Crystal record: NbW3Ni2Al6 (R3m)

This crystal was derived from Ta2NiAl3 (R-3m; itself a constructed crystal) by replacing Ta by W, then replacing 25% of the W by Nb in an ordered pattern.

r2SCAN: meta-GGA DFT, gave the structure
PBEsol: plane-wave DFT, relaxed for itself
PET-OMat-S: machine-learned potential, relaxed for itself

Computing times, on virtual CPUs of a shared AMD EPYC server
Method | k-points | One run
r2SCAN | 8×8×8 | 2 min on 1 CPU
PBEsol | 8×8×8 | 96 s on 1 CPU
PET-OMat-S | n/a | under 1 s on 1 CPU
One run is the wall time to compute the 12-atom cell from scratch, at fixed geometry with those k-points, plus any analysis of its bands, orbitals and charges, which differs between methods.

The properties listed below are for a state with no moment on Ni. The density of states is a broadened average over interpolated bands, and can be 20% or more from the value at the Fermi level itself.

The crystal is trigonal (R3m). Its primitive cell in POSCAR format:
NbW3Ni2Al6
1.0
0 -4.3501 2.5116
0 4.3501 2.5116
-7.6313 1.45 -2.5116
Al Ni Nb W
6 2 1 3
Direct
0.5 0.75 0.7515
0.499 0.2495 0.248
0.0015 0.2515 0.7515
0.9985 0.749 0.248
0.0015 0.75 0.7515
0.9985 0.2495 0.248
0.9995 0.9998 0.9993
0.9998 0.4999 0.4997
0.6214 0.8107 0.4321
0.6189 0.3095 0.9284
0.3775 0.6888 0.0663
0.3838 0.1919 0.5756

Formation energy (eV/atom): r2SCAN gives −0.376, PBEsol gives −0.333, PET-OMat-S gives −0.291
Volume per atom (Å³): r2SCAN gives 13.90, PBEsol gives 13.79, PET-OMat-S gives 14.21
Bulk modulus (GPa): PBEsol gives 197, PET-OMat-S gives 171
Density of states within 0.4 eV of E_F (states/eV per atom): r2SCAN gives 0.32, PBEsol gives 0.35
Shear modulus (GPa): PBEsol gives 136, PET-OMat-S gives 111

It has no band gap in r2SCAN.

At 0 K, r2SCAN finds no imaginary vibration at the zone centre. Its r2SCAN energy of mixing from W2NiAl3 and Nb2NiAl3 in the R-3m structure is −14 meV/atom.